Relaxed structures from a DFT study of Sn on Si's site at the Si core of the basal 30° Shockley partial in SiC (P63mc)

They can include metastable forms and reference structures, such as a clean host or a free molecule. Learned potentials proposed many of the starting structures, and made any amorphous part.

The defect in the dipole's cell (C448Si447Sn, charge +1, net moment 1 μB), relaxed in r2SCAN:
896
Lattice="19.1785 -20.1684 -0.681 18.2296 20.1684 0.7312 0 0 12.3107" pbc="T T T"
C 20.71 -0.311 0.018
Si 11.869 0.266 0.048
Si 17.144 0.312 0.035
Si 20.809 -2.2 0.137
C 15.395 -0.329 0.09
C 17.272 -17.957 0.19
Si 20.837 -17.332 0.193
C 20.887 -15.442 0.247
C 20.893 -5.354 0.243
Si 19.1 -4.729 0.23
C 19.047 -2.833 0.161
C 24.399 -2.798 0.2
Si 15.489 -2.218 0.195
Si 26.164 -2.161 0.211
C 15.554 -15.432 0.285
Si 19.115 -14.808 0.258
C 19.141 -12.913 0.29
C 24.502 -12.928 0.312
Si 15.587 -12.283 0.325
Si 20.926 -12.291 0.29
C 15.593 -10.401 0.325
C 20.931 -10.399 0.301
Si 17.369 -9.77 0.302
Si 22.712 -9.766 0.322
C 17.361 -7.878 0.285
C 22.703 -7.863 0.315
Si 15.581 -7.259 0.299
Si 20.915 -7.246 0.283
C 15.561 -5.374 0.273
Si 13.78 -4.754 0.313
Si 24.461 -4.704 0.28
C 13.741 -2.861 0.277
Si 10.25 -2.316 0.338
C 13.807 -12.897 0.366
C 10.257 -10.386 0.429
C 26.287 -10.407 0.381
Si 12.037 -9.769 0.377
Si 28.071 -9.774 0.446
C 12.033 -7.89 0.357
Si 10.253 -7.282 0.419
Si 26.278 -7.228 0.39
C 10.25 -5.411 0.422
C 26.268 -5.318 0.358
C 28.065 -7.858 0.471
Si 8.48 -4.782 0.496
C 8.487 -2.905 0.536
C 31.687 -5.367 0.594
Si 29.916 -4.726 0.565
Si 5.001 -2.22 0.649
Si 8.668 0.249 0.592
C 30.037 -2.855 0.749
C 3.223 -2.844 0.664
Si 31.794 -2.199 0.716
C 5.075 -0.327 0.748
C 31.879 -0.294 0.839
Si 3.327 0.313 0.775
Si 35.426 0.322 0.835
Si 30.166 0.401 0.919
C 3.426 2.203 0.872
Si 7.051 2.787 0.937
C 8.848 2.115 0.989
C 30.216 2.277 1.039
Si 33.746 2.85 0.961
C 7.09 4.684 0.994
Si 5.304 5.336 0.962
Si 7.112 7.856 1.038
Si 10.699 5.295 1.121
Si 32.024 5.386 1.072
C 10.691 7.21 1.122
Si 28.495 2.989 1.158
C 28.488 4.833 1.172
Si 26.707 5.433 1.248
C 26.708 7.304 1.236
Si 12.474 7.85 1.204
Si 28.488 7.913 1.176
C 12.466 9.751 1.213
Si 24.927 10.404 1.23
C 24.93 12.283 1.224
Si 12.48 12.91 1.245
C 24.993 2.263 1.328
C 12.499 4.683 1.259
C 23.181 4.757 1.328
Si 16.077 5.349 1.329
Si 21.4 5.377 1.347
C 16.055 7.244 1.284
C 21.384 7.267 1.312
Si 17.829 7.876 1.305
Si 23.152 7.902 1.288
C 17.821 9.764 1.292
C 23.15 9.779 1.268
Si 14.252 10.384 1.26
Si 19.598 10.4 1.293
C 14.259 12.284 1.279
C 19.607 12.292 1.299
Si 17.831 12.913 1.307
Si 23.16 12.911 1.27
C 17.857 14.804 1.337
C 23.176 14.793 1.301
Si 16.087 15.435 1.335
Si 21.413 15.432 1.336
C 14.342 2.19 1.425
C 19.707 2.216 1.434
Si 12.524 2.785 1.355
Si 17.916 2.838 1.431
Si 23.212 2.874 1.381
C 17.867 4.726 1.361
C 16.137 17.333 1.397
Si 17.929 17.963 1.414
C 23.349 -0.295 1.54
Si 19.804 0.322 1.541
Si 25.067 0.373 1.461
C 18.005 19.859 1.493
C 18.059 -0.321 1.579
Si 14.452 0.299 1.603
C 19.932 -17.959 1.718
Si 18.171 -17.327 1.737
C 16.391 -2.845 1.734
C 21.717 -2.822 1.702
Si 18.145 -2.21 1.689
Si 23.48 -2.184 1.701
C 12.663 -0.351 1.696
C 18.216 -15.439 1.792
Si 16.45 -14.802 1.824
Si 21.794 -14.816 1.795
C 21.818 -12.917 1.827
Si 18.253 -12.289 1.834
Si 23.606 -12.297 1.848
C 18.259 -10.401 1.839
Si 20.038 -9.769 1.837
C 14.694 -7.879 1.847
C 20.028 -7.872 1.824
Si 18.246 -7.253 1.817
C 18.223 -5.364 1.781
C 23.574 -5.338 1.82
Si 16.438 -4.738 1.794
Si 21.774 -4.721 1.777
C 27.206 -2.734 1.807
Si 12.827 -2.233 1.809
C 16.471 -12.911 1.855
Si 12.926 -12.268 1.916
C 12.928 -10.394 1.908
C 23.608 -10.4 1.867
Si 14.703 -9.768 1.867
Si 25.392 -9.768 1.912
C 25.383 -7.856 1.918
Si 12.913 -7.263 1.884
Si 23.593 -7.237 1.859
C 12.893 -5.378 1.868
Si 11.113 -4.756 1.944
Si 27.189 -4.676 1.897
Si 9.364 -9.769 1.977
C 9.363 -7.896 1.963
Si 7.59 -7.273 2.023
Si 28.964 -7.239 2.033
C 7.599 -5.399 2.046
C 11.067 -2.83 1.952
C 28.972 -5.336 2.053
Si 5.84 -4.748 2.105
Si 7.667 -2.257 2.117
Si 32.594 -4.728 2.158
C 5.878 -2.855 2.163
C 32.666 -2.827 2.241
Si 2.352 -2.208 2.214
Si 29.058 -2.179 2.171
C 7.828 -0.366 2.195
Si 34.453 -2.203 2.271
C 2.421 -0.314 2.292
Si 0.67 0.319 2.314
Si 6.027 0.288 2.276
C 29.233 -0.279 2.419
C 34.525 -0.305 2.364
Si 32.772 0.335 2.4
C 6.126 2.175 2.443
Si 4.345 2.819 2.428
Si 27.611 0.556 2.499
C 32.849 2.224 2.497
C 4.395 4.712 2.485
Si 9.782 2.726 2.619
Si 31.108 2.884 2.575
C 9.792 4.644 2.624
C 31.13 4.764 2.62
Si 8.002 5.307 2.558
C 8.008 7.219 2.582
C 27.608 2.367 2.711
Si 29.375 5.43 2.701
C 29.377 7.301 2.707
Si 9.793 7.845 2.65
C 9.787 9.752 2.676
Si 11.571 10.386 2.743
Si 25.834 2.933 2.84
C 25.826 4.797 2.806
Si 13.396 5.328 2.8
C 13.377 7.229 2.759
C 24.043 7.286 2.825
Si 15.156 7.864 2.811
Si 20.493 7.887 2.849
Si 25.817 7.911 2.782
C 15.147 9.756 2.806
C 20.488 9.771 2.831
C 25.816 9.781 2.761
Si 16.928 10.392 2.828
Si 22.263 10.405 2.811
C 11.571 12.295 2.769
C 16.936 12.289 2.841
C 22.27 12.292 2.812
Si 15.158 12.91 2.828
Si 20.498 12.916 2.839
C 11.608 2.136 2.897
C 22.354 2.232 2.939
C 15.192 4.713 2.869
C 20.527 4.737 2.898
Si 18.744 5.362 2.893
Si 24.049 5.405 2.851
C 18.722 7.255 2.852
C 15.186 14.804 2.86
C 20.52 14.802 2.869
Si 18.754 15.435 2.886
C 18.8 17.33 2.943
C 26.047 -0.254 3.019
C 17.039 2.206 2.979
Si 15.239 2.824 2.952
Si 20.572 2.85 2.959
C 15.404 -0.334 3.134
C 20.698 -0.311 3.099
Si 17.148 0.311 3.092
Si 22.44 0.339 3.057
C 19.044 -2.834 3.243
Si 20.804 -2.2 3.219
C 17.273 -17.955 3.268
Si 20.839 -17.333 3.269
C 20.889 -15.443 3.324
Si 19.116 -14.808 3.335
C 15.561 -5.375 3.347
C 20.891 -5.355 3.322
Si 19.099 -4.73 3.31
C 13.741 -2.866 3.334
C 24.443 -2.791 3.263
Si 15.489 -2.222 3.26
Si 26.231 -2.142 3.285
Si 11.792 0.255 3.297
C 15.555 -15.431 3.363
C 13.808 -12.897 3.444
C 19.141 -12.913 3.367
C 24.499 -12.926 3.389
Si 15.588 -12.283 3.402
Si 20.926 -12.291 3.367
C 15.593 -10.401 3.4
C 20.931 -10.4 3.379
Si 17.369 -9.771 3.379
Si 22.712 -9.768 3.399
C 12.033 -7.89 3.434
C 17.361 -7.879 3.36
C 22.702 -7.866 3.393
Si 15.582 -7.259 3.377
Si 20.914 -7.247 3.361
C 26.278 -5.306 3.43
Si 13.781 -4.756 3.385
Si 24.473 -4.699 3.354
C 10.257 -10.386 3.507
C 26.287 -10.409 3.459
Si 12.037 -9.769 3.453
Si 28.07 -9.777 3.526
Si 10.253 -7.283 3.487
Si 26.282 -7.222 3.465
C 10.248 -5.414 3.493
C 28.064 -7.865 3.551
Si 8.477 -4.788 3.585
Si 29.894 -4.706 3.623
C 8.475 -2.915 3.646
Si 10.229 -2.315 3.599
C 31.674 -5.35 3.67
C 3.224 -2.844 3.735
C 29.937 -2.798 3.707
Si 5.003 -2.22 3.718
Si 31.757 -2.192 3.773
C 5.084 -0.326 3.791
Si 3.332 0.312 3.832
Si 8.595 0.263 3.841
C 31.848 -0.292 3.921
Si 35.429 0.323 3.913
C 3.429 2.202 3.946
Si 30.103 0.37 4.008
Si 7.037 2.802 4.022
Si 33.747 2.851 4.039
Si 5.3 5.341 4.041
C 8.813 2.139 4.085
C 30.204 2.251 4.109
C 7.083 4.694 4.074
Si 7.111 7.855 4.116
C 10.219 -0.505 4.161
Si 28.479 2.941 4.245
C 28.484 4.807 4.248
Si 10.701 5.295 4.195
Si 32.024 5.385 4.151
C 10.692 7.209 4.198
C 12.504 4.687 4.33
Si 26.71 5.424 4.327
C 26.71 7.299 4.314
Si 12.474 7.849 4.282
Si 28.487 7.914 4.254
C 12.467 9.75 4.292
C 23.151 9.779 4.345
Si 14.25 10.387 4.338
Si 24.927 10.404 4.307
C 24.931 12.284 4.301
Si 12.474 12.918 4.322
Si 23.161 12.911 4.346
C 24.994 2.262 4.401
Si 12.538 2.795 4.426
C 17.865 4.725 4.44
C 23.182 4.756 4.406
Si 16.076 5.348 4.407
Si 21.402 5.376 4.424
C 16.054 7.244 4.362
C 21.385 7.266 4.39
Si 17.828 7.875 4.383
Si 23.153 7.901 4.365
C 17.82 9.764 4.37
Si 19.598 10.399 4.371
C 14.255 12.289 4.357
C 19.607 12.292 4.377
Si 17.832 12.913 4.385
C 17.859 14.803 4.416
C 23.177 14.794 4.373
Si 16.09 15.435 4.414
Si 21.414 15.432 4.411
Si 25.094 0.372 4.525
C 14.358 2.191 4.497
C 19.703 2.216 4.513
Si 17.913 2.836 4.51
Si 23.216 2.871 4.457
C 16.148 17.332 4.478
Si 17.934 17.963 4.494
C 23.357 -0.291 4.598
Si 19.793 0.321 4.62
C 18.006 19.859 4.572
C 18.04 -0.32 4.659
Si 14.537 0.298 4.665
C 19.936 -17.96 4.795
Si 18.173 -17.328 4.814
C 16.379 -2.842 4.813
C 21.728 -2.822 4.771
Si 18.136 -2.209 4.766
Si 23.497 -2.18 4.765
C 12.848 -0.366 4.753
C 18.218 -15.439 4.87
Si 16.451 -14.801 4.901
Si 21.79 -14.812 4.874
C 16.471 -12.91 4.932
C 21.817 -12.915 4.905
Si 18.253 -12.289 4.912
Si 23.606 -12.298 4.927
C 18.258 -10.401 4.917
C 23.608 -10.4 4.945
Si 14.708 -9.773 4.945
Si 20.037 -9.77 4.915
C 14.705 -7.892 4.925
C 20.026 -7.873 4.901
Si 18.243 -7.253 4.894
Si 23.594 -7.237 4.934
C 12.927 -5.417 4.945
C 18.218 -5.364 4.859
C 23.577 -5.339 4.891
Si 16.433 -4.737 4.872
Si 21.777 -4.72 4.851
C 27.194 -2.736 4.893
Si 12.873 -2.26 4.883
Si 12.926 -12.267 4.992
C 12.928 -10.392 4.985
Si 25.392 -9.767 4.988
C 9.366 -7.888 5.042
C 25.384 -7.854 4.993
Si 12.93 -7.283 4.962
Si 11.154 -4.835 5.019
Si 27.186 -4.67 4.977
C 11.167 -3.007 5.021
Si 9.366 -9.766 5.055
Si 7.589 -7.274 5.102
Si 28.964 -7.236 5.106
C 7.591 -5.403 5.126
C 28.971 -5.328 5.121
Si 5.831 -4.754 5.184
Si 32.589 -4.726 5.231
C 5.845 -2.868 5.242
Si 7.603 -2.25 5.199
Si 29.022 -2.153 5.217
C 32.645 -2.828 5.297
Si 2.362 -2.209 5.292
Si 34.445 -2.203 5.338
C 7.616 -0.357 5.295
C 2.441 -0.313 5.368
C 34.525 -0.306 5.434
Si 0.68 0.318 5.391
Si 5.93 0.303 5.367
C 29.156 -0.259 5.507
Si 32.774 0.333 5.467
C 6.102 2.188 5.524
Si 4.335 2.831 5.508
C 32.849 2.222 5.571
Si 31.102 2.872 5.644
C 4.388 4.72 5.564
Si 8.004 5.307 5.635
Si 9.8 2.739 5.687
C 9.798 4.651 5.701
C 31.128 4.757 5.693
C 8.009 7.218 5.66
Si 9.794 7.843 5.728
C 27.589 2.373 5.786
Si 29.374 5.427 5.769
C 13.376 7.227 5.838
C 29.378 7.299 5.78
C 9.788 9.749 5.754
C 25.817 9.782 5.838
Si 11.571 10.387 5.82
C 11.57 12.297 5.846
C 10.245 -0.514 5.9
Si 25.834 2.934 5.911
C 15.191 4.712 5.95
C 25.822 4.8 5.884
Si 13.394 5.324 5.881
Si 24.049 5.405 5.929
C 18.723 7.255 5.929
C 24.043 7.286 5.902
Si 15.155 7.863 5.888
Si 20.494 7.886 5.926
Si 25.817 7.91 5.858
C 15.146 9.757 5.883
C 20.488 9.771 5.908
Si 16.927 10.392 5.906
Si 22.264 10.405 5.889
C 16.935 12.289 5.918
C 22.271 12.293 5.889
Si 15.156 12.912 5.905
Si 20.499 12.916 5.916
C 15.183 14.806 5.936
C 20.523 14.802 5.947
C 11.639 2.154 5.957
C 22.359 2.23 6.016
Si 15.235 2.823 6.033
Si 20.575 2.849 6.036
C 20.529 4.736 5.975
Si 18.745 5.361 5.97
Si 18.757 15.436 5.963
C 18.808 17.331 6.021
C 25.947 -0.287 6.062
Si 22.449 0.336 6.124
Si 27.587 0.555 6.143
C 17.036 2.206 6.062
C 15.396 -0.33 6.246
C 20.704 -0.312 6.171
Si 11.869 0.266 6.204
Si 17.145 0.312 6.191
C 17.272 -17.956 6.343
Si 20.837 -17.332 6.349
C 19.044 -2.835 6.314
C 24.425 -2.804 6.34
Si 20.806 -2.202 6.288
C 15.554 -15.431 6.439
C 20.888 -15.442 6.403
Si 19.116 -14.808 6.414
C 19.141 -12.913 6.445
Si 20.925 -12.291 6.445
C 17.361 -7.878 6.44
Si 20.914 -7.248 6.437
C 15.561 -5.374 6.428
C 20.891 -5.356 6.395
Si 19.099 -4.73 6.384
Si 24.467 -4.705 6.43
C 13.741 -2.861 6.433
Si 15.488 -2.218 6.351
Si 26.201 -2.148 6.35
C 13.807 -12.897 6.519
C 24.501 -12.929 6.467
Si 15.587 -12.283 6.48
C 15.593 -10.401 6.481
C 20.93 -10.4 6.457
C 26.287 -10.41 6.535
Si 12.037 -9.769 6.532
Si 17.369 -9.77 6.457
Si 22.712 -9.768 6.476
C 12.033 -7.89 6.513
C 22.702 -7.866 6.469
Si 15.581 -7.259 6.455
Si 26.281 -7.224 6.541
C 26.275 -5.308 6.506
Si 13.78 -4.754 6.468
Si 10.25 -2.316 6.493
C 10.257 -10.387 6.584
Si 28.07 -9.778 6.601
C 28.063 -7.867 6.624
Si 10.253 -7.282 6.574
C 10.25 -5.411 6.578
C 31.676 -5.353 6.745
Si 8.48 -4.782 6.652
Si 29.896 -4.709 6.685
C 8.487 -2.905 6.691
C 29.942 -2.805 6.725
Si 8.668 0.249 6.747
C 3.224 -2.844 6.82
Si 5.001 -2.22 6.805
Si 31.763 -2.197 6.835
C 5.075 -0.327 6.903
Si 3.327 0.313 6.931
C 31.879 -0.298 6.987
Si 35.425 0.323 6.987
C 3.426 2.202 7.027
Si 30.146 0.348 7.065
C 8.848 2.115 7.144
Si 7.051 2.786 7.092
Si 33.746 2.85 7.114
C 7.091 4.684 7.15
Si 5.304 5.336 7.118
C 30.204 2.246 7.182
Si 32.023 5.386 7.223
Si 7.112 7.854 7.193
Si 28.483 2.975 7.305
C 28.491 4.828 7.324
Si 10.699 5.294 7.277
C 10.691 7.209 7.277
Si 28.488 7.911 7.33
C 12.499 4.683 7.414
Si 26.71 5.426 7.402
C 16.055 7.244 7.439
C 26.709 7.3 7.391
Si 12.474 7.849 7.36
Si 23.153 7.9 7.443
C 12.467 9.75 7.368
C 17.821 9.764 7.447
C 23.151 9.778 7.423
Si 14.251 10.386 7.415
Si 19.599 10.399 7.448
Si 24.927 10.403 7.385
C 14.256 12.288 7.434
C 24.93 12.283 7.38
Si 12.475 12.917 7.399
Si 23.161 12.911 7.426
C 24.998 2.252 7.481
Si 12.525 2.785 7.511
Si 23.22 2.868 7.535
C 17.867 4.725 7.517
C 23.183 4.754 7.483
Si 16.078 5.349 7.484
Si 21.403 5.375 7.502
C 21.385 7.265 7.467
Si 17.829 7.875 7.46
C 19.607 12.292 7.454
Si 17.832 12.913 7.462
C 17.859 14.803 7.491
C 23.177 14.793 7.456
Si 16.09 15.435 7.489
Si 21.414 15.432 7.491
C 16.147 17.333 7.546
Si 25.065 0.354 7.604
C 14.342 2.189 7.58
C 19.708 2.216 7.59
Si 17.917 2.837 7.587
Si 17.933 17.963 7.567
C 18.005 19.859 7.646
C 18.06 -0.322 7.735
C 23.339 -0.3 7.689
Si 19.806 0.321 7.697
C 21.713 -2.826 7.846
Si 18.145 -2.21 7.843
Si 23.476 -2.189 7.837
Si 14.452 0.299 7.758
C 19.932 -17.959 7.873
Si 18.17 -17.328 7.892
C 18.216 -15.439 7.947
C 18.223 -5.365 7.936
Si 16.438 -4.738 7.949
Si 21.773 -4.723 7.927
C 16.391 -2.846 7.889
C 12.664 -0.351 7.851
Si 16.45 -14.802 7.978
Si 21.793 -14.816 7.951
C 16.471 -12.911 8.01
C 21.818 -12.918 7.982
Si 18.253 -12.289 7.989
Si 23.606 -12.298 8.004
C 18.259 -10.401 7.995
C 23.607 -10.401 8.021
Si 14.703 -9.768 8.023
Si 20.038 -9.769 7.993
C 14.694 -7.879 8.003
C 20.028 -7.873 7.979
Si 12.913 -7.263 8.04
Si 18.246 -7.253 7.972
Si 23.592 -7.24 8.011
C 12.894 -5.378 8.024
C 23.572 -5.343 7.967
Si 27.187 -4.673 8.05
C 27.2 -2.73 7.966
Si 12.827 -2.233 7.964
Si 12.926 -12.268 8.07
C 12.928 -10.394 8.063
Si 9.365 -9.77 8.132
Si 25.391 -9.77 8.064
C 9.363 -7.896 8.118
C 25.382 -7.86 8.066
Si 11.113 -4.756 8.1
C 11.067 -2.83 8.107
Si 7.59 -7.273 8.178
Si 28.964 -7.242 8.177
C 7.599 -5.399 8.201
C 28.971 -5.34 8.186
Si 5.84 -4.748 8.261
Si 32.594 -4.731 8.307
C 5.878 -2.855 8.319
Si 7.667 -2.257 8.273
Si 29.062 -2.175 8.25
C 32.664 -2.83 8.361
Si 2.352 -2.208 8.369
Si 34.452 -2.204 8.41
C 7.827 -0.366 8.351
C 2.421 -0.314 8.447
Si 6.027 0.287 8.432
C 34.526 -0.306 8.515
Si 0.669 0.319 8.469
Si 32.772 0.332 8.549
Si 27.633 0.544 8.517
C 29.273 -0.298 8.615
C 6.126 2.175 8.599
C 32.849 2.223 8.647
Si 4.345 2.819 8.584
C 4.395 4.712 8.641
Si 31.107 2.884 8.711
Si 8.002 5.307 8.713
C 8.008 7.219 8.738
Si 9.782 2.726 8.775
C 9.792 4.644 8.78
C 31.13 4.765 8.766
Si 9.793 7.845 8.806
C 9.787 9.751 8.832
C 27.62 2.365 8.872
Si 29.374 5.429 8.85
C 13.377 7.229 8.915
C 29.377 7.301 8.861
Si 25.817 7.909 8.936
C 25.816 9.78 8.916
Si 11.571 10.385 8.897
C 11.571 12.293 8.922
Si 25.852 2.924 8.988
C 15.193 4.713 9.024
C 25.828 4.793 8.96
Si 13.396 5.327 8.955
Si 18.745 5.361 9.048
Si 24.053 5.401 9.005
C 18.723 7.255 9.007
C 24.044 7.284 8.98
Si 15.156 7.863 8.965
Si 20.494 7.886 9.003
C 15.147 9.756 8.96
C 20.488 9.771 8.986
Si 16.928 10.392 8.983
Si 22.263 10.405 8.966
C 16.937 12.288 8.995
C 22.27 12.292 8.967
Si 15.159 12.909 8.983
Si 20.498 12.915 8.994
C 15.187 14.803 9.012
C 20.52 14.802 9.024
Si 18.754 15.435 9.041
C 11.608 2.136 9.053
C 17.039 2.206 9.135
C 22.359 2.23 9.095
Si 15.239 2.824 9.108
Si 20.575 2.849 9.114
C 20.529 4.736 9.053
C 18.8 17.33 9.098
C 26.05 -0.255 9.163
Si 17.149 0.311 9.248
Si 22.448 0.336 9.211
C 15.405 -0.334 9.29
C 20.704 -0.312 9.258
C 17.271 -17.957 9.422
Si 20.838 -17.333 9.424
C 19.045 -2.834 9.397
C 24.407 -2.797 9.397
Si 15.49 -2.222 9.416
Si 20.806 -2.202 9.369
Si 26.177 -2.143 9.407
C 15.554 -15.432 9.517
C 20.888 -15.443 9.48
Si 19.115 -14.809 9.491
C 19.141 -12.914 9.523
C 24.499 -12.926 9.545
Si 20.926 -12.291 9.523
C 20.931 -10.4 9.534
Si 17.37 -9.77 9.534
C 17.361 -7.878 9.516
C 22.703 -7.866 9.548
Si 15.582 -7.259 9.532
Si 20.915 -7.247 9.516
C 15.562 -5.375 9.503
C 20.892 -5.355 9.476
Si 13.782 -4.756 9.541
Si 19.1 -4.73 9.464
Si 24.463 -4.703 9.5
C 13.742 -2.866 9.489
Si 11.792 0.255 9.452
C 13.807 -12.897 9.598
Si 15.588 -12.283 9.556
C 15.593 -10.401 9.555
C 26.287 -10.407 9.614
Si 12.037 -9.769 9.608
Si 22.712 -9.768 9.554
C 12.033 -7.89 9.59
Si 10.253 -7.283 9.642
Si 26.278 -7.232 9.612
C 10.248 -5.414 9.648
C 26.267 -5.327 9.569
C 10.257 -10.386 9.663
Si 28.071 -9.775 9.681
C 28.066 -7.86 9.704
Si 8.477 -4.788 9.74
Si 29.913 -4.743 9.74
C 30.025 -2.878 9.682
C 31.688 -5.373 9.821
C 8.475 -2.915 9.802
Si 10.229 -2.315 9.754
C 3.223 -2.844 9.891
Si 5.002 -2.22 9.874
Si 31.78 -2.2 9.894
C 5.084 -0.326 9.946
Si 3.331 0.312 9.988
Si 8.595 0.263 9.996
C 31.865 -0.295 10.08
Si 35.427 0.321 10.067
Si 30.137 0.403 10.135
C 3.428 2.202 10.102
C 8.813 2.139 10.241
Si 7.037 2.802 10.177
Si 33.746 2.85 10.191
C 7.083 4.694 10.229
Si 5.3 5.341 10.196
C 10.219 -0.506 10.316
C 30.221 2.277 10.252
Si 32.024 5.385 10.301
Si 7.112 7.856 10.271
Si 28.488 2.949 10.38
C 28.486 4.813 10.405
Si 10.701 5.295 10.351
C 10.692 7.209 10.354
Si 12.474 7.849 10.437
Si 28.487 7.914 10.409
C 12.467 9.75 10.447
C 12.504 4.687 10.485
Si 26.71 5.426 10.478
C 16.054 7.243 10.517
C 21.385 7.266 10.545
C 26.709 7.3 10.469
Si 17.829 7.875 10.538
Si 23.153 7.902 10.519
C 17.82 9.764 10.525
C 23.151 9.779 10.5
Si 14.253 10.383 10.493
Si 19.598 10.399 10.526
Si 24.927 10.404 10.462
C 14.261 12.282 10.512
C 19.607 12.292 10.532
C 24.931 12.284 10.456
Si 12.482 12.907 10.476
Si 17.832 12.913 10.54
Si 23.16 12.911 10.501
C 23.176 14.794 10.529
C 25.002 2.267 10.558
Si 12.538 2.795 10.582
Si 23.22 2.872 10.61
C 17.866 4.724 10.595
C 23.183 4.756 10.561
Si 16.076 5.347 10.562
Si 21.402 5.376 10.579
C 17.858 14.803 10.57
Si 16.088 15.435 10.568
Si 21.413 15.432 10.566
C 16.139 17.332 10.628
Si 17.929 17.963 10.648
Si 25.115 0.382 10.665
C 14.358 2.191 10.652
C 19.705 2.215 10.668
Si 17.914 2.836 10.665
C 18.005 19.858 10.727
C 18.043 -0.32 10.815
C 23.376 -0.291 10.763
Si 14.537 0.298 10.82
Si 19.796 0.32 10.777
C 21.724 -2.82 10.927
Si 18.139 -2.209 10.922
Si 23.491 -2.182 10.917
C 12.848 -0.366 10.908
C 19.935 -17.96 10.951
Si 18.171 -17.329 10.97
C 18.216 -15.439 11.025
Si 21.79 -14.812 11.029
Si 18.244 -7.252 11.05
C 18.22 -5.363 11.015
C 23.577 -5.337 11.047
Si 16.434 -4.737 11.028
Si 21.777 -4.719 11.007
C 16.381 -2.842 10.968
C 26.991 -2.801 11.012
Si 12.873 -2.26 11.038
Si 16.45 -14.802 11.056
C 16.471 -12.91 11.088
C 21.817 -12.915 11.06
Si 12.926 -12.267 11.148
Si 18.253 -12.289 11.067
Si 23.606 -12.297 11.082
C 12.929 -10.393 11.141
C 18.259 -10.401 11.072
C 23.608 -10.4 11.1
Si 14.708 -9.773 11.1
Si 20.038 -9.769 11.07
Si 25.392 -9.768 11.143
C 14.705 -7.892 11.08
C 20.028 -7.872 11.057
C 25.385 -7.855 11.148
Si 12.93 -7.283 11.117
Si 23.594 -7.237 11.09
C 12.927 -5.417 11.101
Si 27.144 -4.7 11.121
Si 9.366 -9.765 11.21
C 9.366 -7.888 11.197
Si 11.154 -4.835 11.174
C 11.168 -3.007 11.176
Si 7.589 -7.274 11.258
Si 28.965 -7.225 11.261
C 7.591 -5.403 11.281
C 28.971 -5.301 11.274
Si 5.83 -4.754 11.339
Si 32.588 -4.734 11.386
C 5.845 -2.868 11.398
Si 2.359 -2.209 11.447
Si 7.603 -2.25 11.354
Sn 28.989 -2.162 11.363
C 32.636 -2.831 11.452
Si 34.44 -2.205 11.493
C 7.616 -0.357 11.451
C 2.439 -0.313 11.523
Si 0.678 0.318 11.546
Si 5.93 0.304 11.523
C 34.528 -0.308 11.593
Si 32.78 0.332 11.623
C 29.197 -0.078 11.68
C 6.102 2.189 11.679
C 32.851 2.223 11.727
Si 4.335 2.831 11.663
C 4.388 4.72 11.719
Si 9.8 2.74 11.842
Si 31.111 2.885 11.794
C 31.13 4.764 11.848
Si 8.004 5.308 11.79
C 8.009 7.22 11.816
C 9.798 4.652 11.857
Si 29.375 5.431 11.923
C 29.377 7.302 11.937
Si 9.794 7.844 11.884
C 9.788 9.751 11.909
C 27.584 2.404 11.952
C 25.818 4.811 12.04
Si 13.394 5.324 12.036
C 13.376 7.227 11.993
Si 15.156 7.862 12.044
Si 25.816 7.912 12.013
C 15.147 9.754 12.039
C 25.817 9.783 11.994
Si 11.57 10.387 11.976
Si 22.263 10.406 12.044
C 11.57 12.298 12.001
C 22.271 12.293 12.045
C 10.245 -0.514 12.055
C 11.639 2.154 12.112
Si 25.821 2.953 12.07
C 15.191 4.712 12.105
C 20.529 4.737 12.13
Si 18.745 5.361 12.125
Si 24.045 5.411 12.083
C 18.723 7.255 12.084
C 24.041 7.29 12.058
Si 20.494 7.887 12.081
C 20.488 9.771 12.064
Si 16.928 10.391 12.061
C 16.936 12.288 12.074
Si 15.158 12.909 12.061
Si 20.499 12.916 12.072
C 15.184 14.804 12.091
C 20.522 14.803 12.102
Si 18.755 15.436 12.119
Si 27.602 0.609 12.189
C 17.036 2.206 12.216
C 22.361 2.231 12.171
Si 15.235 2.823 12.188
Si 20.575 2.849 12.191
C 18.803 17.331 12.176
C 25.995 -0.271 12.253
Si 22.455 0.338 12.282
